Relaxed crystal structures

Cd3GaSbTe3 (R3m), relaxed in r2SCAN+rVV10:
{"group": "R3m", "cell": {"a": 9.123, "c": 11.028}, "sites": [["Ga", "3a", 0, 0, 0], ["Sb", "3a", 0, 0, 0.2354], ["Cd", "9b", 0.1638, 0.8362, 0.3168], ["Te", "9b", 0.1755, 0.8245, 0.5743]]}
